Relaxed structures: Mg2CdZn2Te5

In Mg2CdZn2Te5, one Mg atom in 6 was replaced by Na, Sb or Bi. All runs used one cell of 30 atoms, in which the atoms and the lattice relaxed.

Na substituting for Mg in Mg2CdZn2Te5 (I-4m2), 1 in 6, relaxed in r2SCAN:
30
Lattice="4.4738 4.4524 0 4.456 -8.8871 0 -2.2369 -2.2262 -16.2234" pbc="T T T"
Te 4.468 -6.639 -14.517
Te -0.012 -2.248 -14.517
Te 4.465 -2.217 -14.548
Zn -0.013 -4.477 -13.005
Zn 4.469 -4.41 -13.005
Zn 0 0 -13.039
Te 2.232 -8.786 -11.613
Te 2.224 -0.101 -11.613
Te 2.228 -4.444 -11.528
Mg 2.24 -6.672 -9.774
Mg 2.216 -2.215 -9.774
Na 2.237 2.226 -9.733
Te 4.465 -2.217 -8.121
Te 4.326 -6.665 -7.977
Te 0.13 -2.222 -7.977
Mg 4.432 -4.427 -6.412
Mg 0 0 -6.375
Mg 4.498 -0.007 -6.412
Te 2.228 -4.444 -4.677
Te 6.673 -4.441 -4.701
Te 2.257 0.007 -4.701
Zn 2.226 -2.212 -3.227
Zn 6.704 -2.222 -3.227
Zn 2.237 2.226 -3.238
Te 4.465 -6.67 -1.751
Te 4.465 2.235 -1.751
Te 4.465 -2.217 -1.749
Cd 4.479 -4.445 -0.019
Cd 0 0 -0.014
Cd 4.451 0.01 -0.019

Na substituting for Mg in Mg2CdZn2Te5 (I-4m2), 1 in 6, relaxed in PBEsol (doubtful: it relaxed to a cell whose proportions differ from the given one's by over 8%):
30
Lattice="4.4322 4.4208 0 4.4096 -8.819 0 -2.2161 -2.2104 -16.1548" pbc="T T T"
Te 4.419 -6.589 -14.468
Te -0.01 -2.23 -14.468
Te 4.421 -2.199 -14.498
Zn -0.017 -4.443 -12.975
Zn 4.426 -4.376 -12.975
Zn 0 0 -13.007
Te 2.208 -8.745 -11.587
Te 2.201 -0.074 -11.587
Te 2.205 -4.41 -11.512
Mg 2.222 -6.628 -9.77
Mg 2.188 -2.191 -9.77
Na 2.216 2.21 -9.679
Te 4.421 -2.199 -8.104
Te 4.266 -6.618 -7.931
Te 0.144 -2.201 -7.931
Mg 4.383 -4.382 -6.379
Mg 4.459 -0.016 -6.379
Mg 0 0 -6.32
Te 6.599 -4.406 -4.651
Te 2.243 0.008 -4.651
Te 2.205 -4.41 -4.626
Zn 2.202 -2.194 -3.193
Zn 6.64 -2.204 -3.193
Zn 2.216 2.21 -3.201
Te 4.42 -6.62 -1.727
Te 4.421 -2.199 -1.727
Te 4.422 2.222 -1.727
Cd 4.433 -4.41 -0.021
Cd 0 0 -0.01
Cd 4.409 0.012 -0.021

Sb substituting for Mg in Mg2CdZn2Te5 (I-4m2), 1 in 6, spin-polarized, relaxed in r2SCAN (doubtful: the cells may differ in a second way, such as a distortion that only some of them made, so their differences needn't come from the stated change):
30
Lattice="4.4696 4.466 0 4.4527 -8.9151 0 -2.2348 -2.233 -16.3691" pbc="T T T"
Te 4.467 -6.636 -14.653
Te -0.014 -2.279 -14.653
Te 4.461 -2.225 -14.689
Zn 0 0 -13.296
Zn 0.08 -4.509 -13.167
Zn 4.373 -4.406 -13.167
Te 2.23 -8.709 -11.814
Te 2.223 -0.206 -11.814
Te 2.226 -4.458 -11.561
Sb 2.235 2.233 -10.25
Mg 2.288 -6.671 -9.78
Mg 2.165 -2.244 -9.78
Te 4.461 -2.225 -8.184
Te 4.368 -6.695 -7.954
Te 0.085 -2.22 -7.954
Mg 4.434 -4.415 -6.408
Mg 4.489 -0.034 -6.408
Mg 0 0 -6.317
Te 2.226 -4.458 -4.691
Te 6.656 -4.448 -4.697
Te 2.266 -0.001 -4.697
Zn 2.224 -2.227 -3.224
Zn 6.698 -2.222 -3.224
Zn 2.235 2.233 -3.241
Te 4.466 -6.693 -1.751
Te 4.456 2.244 -1.751
Te 4.461 -2.225 -1.744
Cd 4.477 -4.464 -0.039
Cd 0 0 -0.035
Cd 4.445 0.015 -0.039

Sb substituting for Mg in Mg2CdZn2Te5 (I-4m2), 1 in 6, spin-polarized, relaxed in PBEsol (doubtful: it relaxed to a cell whose proportions differ from the given one's by over 8%):
30
Lattice="4.4248 4.4321 0 4.406 -8.8453 0 -2.2124 -2.2161 -16.2735" pbc="T T T"
Te 4.421 -6.582 -14.574
Te -0.015 -2.263 -14.574
Te 4.415 -2.207 -14.612
Zn 0 0 -13.228
Zn 0.076 -4.474 -13.103
Zn 4.33 -4.371 -13.103
Te 2.207 -8.638 -11.759
Te 2.199 -0.207 -11.759
Te 2.203 -4.423 -11.515
Sb 2.212 2.216 -10.186
Mg 2.284 -6.62 -9.74
Mg 2.122 -2.225 -9.74
Te 4.415 -2.207 -8.15
Te 4.367 -6.645 -7.923
Te 0.039 -2.2 -7.923
Mg 4.39 -4.372 -6.369
Mg 4.441 -0.041 -6.369
Mg 0 0 -6.264
Te 2.203 -4.423 -4.648
Te 6.584 -4.409 -4.645
Te 2.246 -0.004 -4.645
Zn 2.2 -2.213 -3.187
Zn 6.631 -2.2 -3.187
Zn 2.212 2.216 -3.208
Te 4.421 -6.64 -1.728
Te 4.415 -2.207 -1.721
Te 4.41 2.226 -1.728
Cd 4.433 -4.428 -0.035
Cd 0 0 -0.034
Cd 4.398 0.015 -0.035

Bi substituting for Mg in Mg2CdZn2Te5 (I-4m2), 1 in 6, spin-polarized, relaxed in r2SCAN (doubtful: the cells may differ in a second way, such as a distortion that only some of them made, so their differences needn't come from the stated change):
30
Lattice="4.4937 4.4639 0 4.472 -8.906 0 -2.2468 -2.232 -16.3087" pbc="T T T"
Te 4.462 -6.658 -14.638
Te 0.01 -2.248 -14.638
Te 4.483 -2.221 -14.634
Zn 0 0 -13.202
Zn 0.002 -4.467 -13.144
Zn 4.47 -4.439 -13.144
Te 2.24 -8.907 -11.733
Te 2.232 0.001 -11.733
Te 2.236 -4.453 -11.614
Mg 2.183 -6.736 -9.989
Mg 2.289 -2.17 -9.989
Bi 2.247 2.232 -9.357
Te 4.483 -2.221 -8.23
Te 4.102 -6.691 -7.899
Te 0.37 -2.215 -7.899
Mg 4.429 -4.357 -6.416
Mg 4.537 -0.085 -6.416
Mg 0 0 -6.27
Te 2.236 -4.453 -4.692
Te 6.666 -4.462 -4.724
Te 2.299 0.02 -4.724
Zn 2.234 -2.213 -3.224
Zn 6.732 -2.229 -3.224
Zn 2.247 2.232 -3.216
Te 4.477 -6.697 -1.77
Te 4.483 -2.221 -1.774
Te 4.488 2.255 -1.77
Cd 4.473 -4.458 -0.047
Cd 0 0 -0.011
Cd 4.493 0.016 -0.047

Bi substituting for Mg in Mg2CdZn2Te5 (I-4m2), 1 in 6, spin-polarized, relaxed in PBEsol (doubtful: it relaxed to a cell whose proportions differ from the given one's by over 8%):
30
Lattice="4.4531 4.4236 0 4.4298 -8.8236 0 -2.2266 -2.2118 -16.2149" pbc="T T T"
Te 4.413 -6.599 -14.562
Te 0.017 -2.224 -14.562
Te 4.441 -2.2 -14.551
Zn 0.005 -4.421 -13.08
Zn 4.424 -4.402 -13.08
Zn 0 0 -13.137
Te 2.218 -8.869 -11.672
Te 2.212 0.045 -11.672
Te 2.215 -4.412 -11.571
Mg 2.167 -6.691 -9.954
Mg 2.263 -2.133 -9.954
Bi 2.227 2.212 -9.305
Te 4.441 -2.2 -8.2
Te 4.047 -6.629 -7.856
Te 0.383 -2.195 -7.856
Mg 4.392 -4.309 -6.38
Mg 4.491 -0.091 -6.38
Mg 0 0 -6.226
Te 6.602 -4.42 -4.672
Te 2.281 0.02 -4.672
Te 2.215 -4.412 -4.649
Zn 2.212 -2.194 -3.194
Zn 6.671 -2.207 -3.194
Zn 2.227 2.212 -3.178
Te 4.441 -2.2 -1.754
Te 4.434 -6.638 -1.745
Te 4.449 2.238 -1.745
Cd 4.425 -4.415 -0.049
Cd 0 0 -0.003
Cd 4.457 0.015 -0.049
